Relaxed structures: Sn5STe4

Films of Sn5STe4 with (11-20) faces were cut to different thicknesses. Each has the bulk's composition, and bare surfaces. Indices refer to the conventional cell of the ordered crystal (R3m). On the cubic axes of the simpler crystal in which S and Te aren't told apart, (11-20) is of the type {110}. The in-plane lattice was held at the bulk's, and all atoms relaxed.

The (11-20) surface of Sn5STe4 (R-3m), 4.4 Å film, relaxed in PBEsol:
20
Lattice="17.925 0.0052 0 -1.0695 7.5 0 0 0 15.1877" pbc="T T F"
Te 9.384 0.018 6.454
Te 5.058 4.602 6.451
Sn 14.807 0.619 6.567
Te 1.79 1.683 6.565
Te 12.651 2.938 6.578
Sn -0.327 3.982 6.562
Sn 10.455 5.199 6.732
Sn 2.936 6.897 6.74
Sn 7.23 2.299 6.785
S 15.651 6.076 7.176
S 16.185 2.326 8.012
Sn 3.471 3.147 8.448
Sn 6.695 6.049 8.403
Sn 10.99 1.449 8.456
Sn 0.207 0.232 8.626
Sn 14.272 4.369 8.621
Te 1.255 5.433 8.623
Te 12.116 6.688 8.61
Te 5.592 0.852 8.737
Te 8.849 3.768 8.733

The (11-20) surface of Sn5STe4 (R-3m), 6.6 Å film, relaxed in PBEsol:
30
Lattice="17.925 0.0052 0 -1.0695 7.5 0 0 0 17.3755" pbc="T T F"
Te 1.902 1.447 6.531
Te 12.757 2.921 6.476
Te 5.187 4.461 6.549
Sn 7.038 2.398 6.626
Sn 17.3 3.95 6.596
Sn 2.673 6.89 6.575
Te 8.464 7.475 6.552
Sn 14.862 1.151 6.668
Sn 10.385 5.484 6.683
S 15.749 5.816 6.837
Te 5.575 0.671 8.688
Sn 11.111 1.531 8.688
S 16.239 2.454 8.688
Sn 3.478 2.983 8.688
Te 8.884 3.716 8.688
Sn 14.235 4.545 8.688
Te 1.254 5.209 8.688
Sn 6.76 6.002 8.688
Te 12.251 6.885 8.688
Sn -0.88 7.467 8.688
S 15.749 5.816 10.538
Sn 14.862 1.151 10.707
Sn 7.038 2.398 10.749
Sn 10.385 5.484 10.692
Te 1.902 1.447 10.844
Sn 17.3 3.95 10.78
Te 5.187 4.461 10.827
Sn 2.673 6.89 10.8
Te 8.464 7.475 10.823
Te 12.757 2.921 10.9

The (11-20) surface of Sn5STe4 (R-3m), 8.8 Å film, relaxed in PBEsol:
40
Lattice="17.925 0.0052 0 -1.0695 7.5 0 0 0 19.5632" pbc="T T F"
Te 9.357 0.09 6.343
Te 5.032 4.579 6.348
Te 12.694 3.126 6.442
Te 1.682 1.552 6.455
Sn 3.011 6.801 6.648
Sn 14.94 0.724 6.716
Sn 7.273 2.259 6.733
Sn -0.375 3.719 6.705
Sn 10.502 5.218 6.676
S 15.602 6.151 6.886
Sn 11.031 1.563 8.33
Sn 3.433 3.033 8.341
Sn 6.705 6.048 8.322
S 16.15 2.33 8.455
Sn 14.294 4.53 8.511
Sn 0.187 0.065 8.557
Te 1.297 5.391 8.592
Te 12.044 6.785 8.634
Te 5.579 0.835 8.713
Te 8.83 3.826 8.714
Te 9.365 0.076 10.85
Te 12.579 3.035 10.929
Te 5.044 4.585 10.851
Te 1.832 1.641 10.971
Sn -0.348 3.815 11.006
Sn 14.829 0.78 11.052
S 15.615 6.08 11.108
Sn 7.24 2.298 11.241
Sn 10.497 5.313 11.233
Sn 2.899 6.783 11.222
S 16.137 2.401 12.677
Sn 14.405 4.474 12.847
Sn 6.739 6.008 12.83
Sn 11.037 1.468 12.888
Sn 3.546 3.051 12.916
Sn -0.91 7.469 12.858
Te 1.147 5.302 13.108
Te 12.159 6.876 13.121
Te 5.566 0.829 13.215
Te 8.822 3.84 13.22
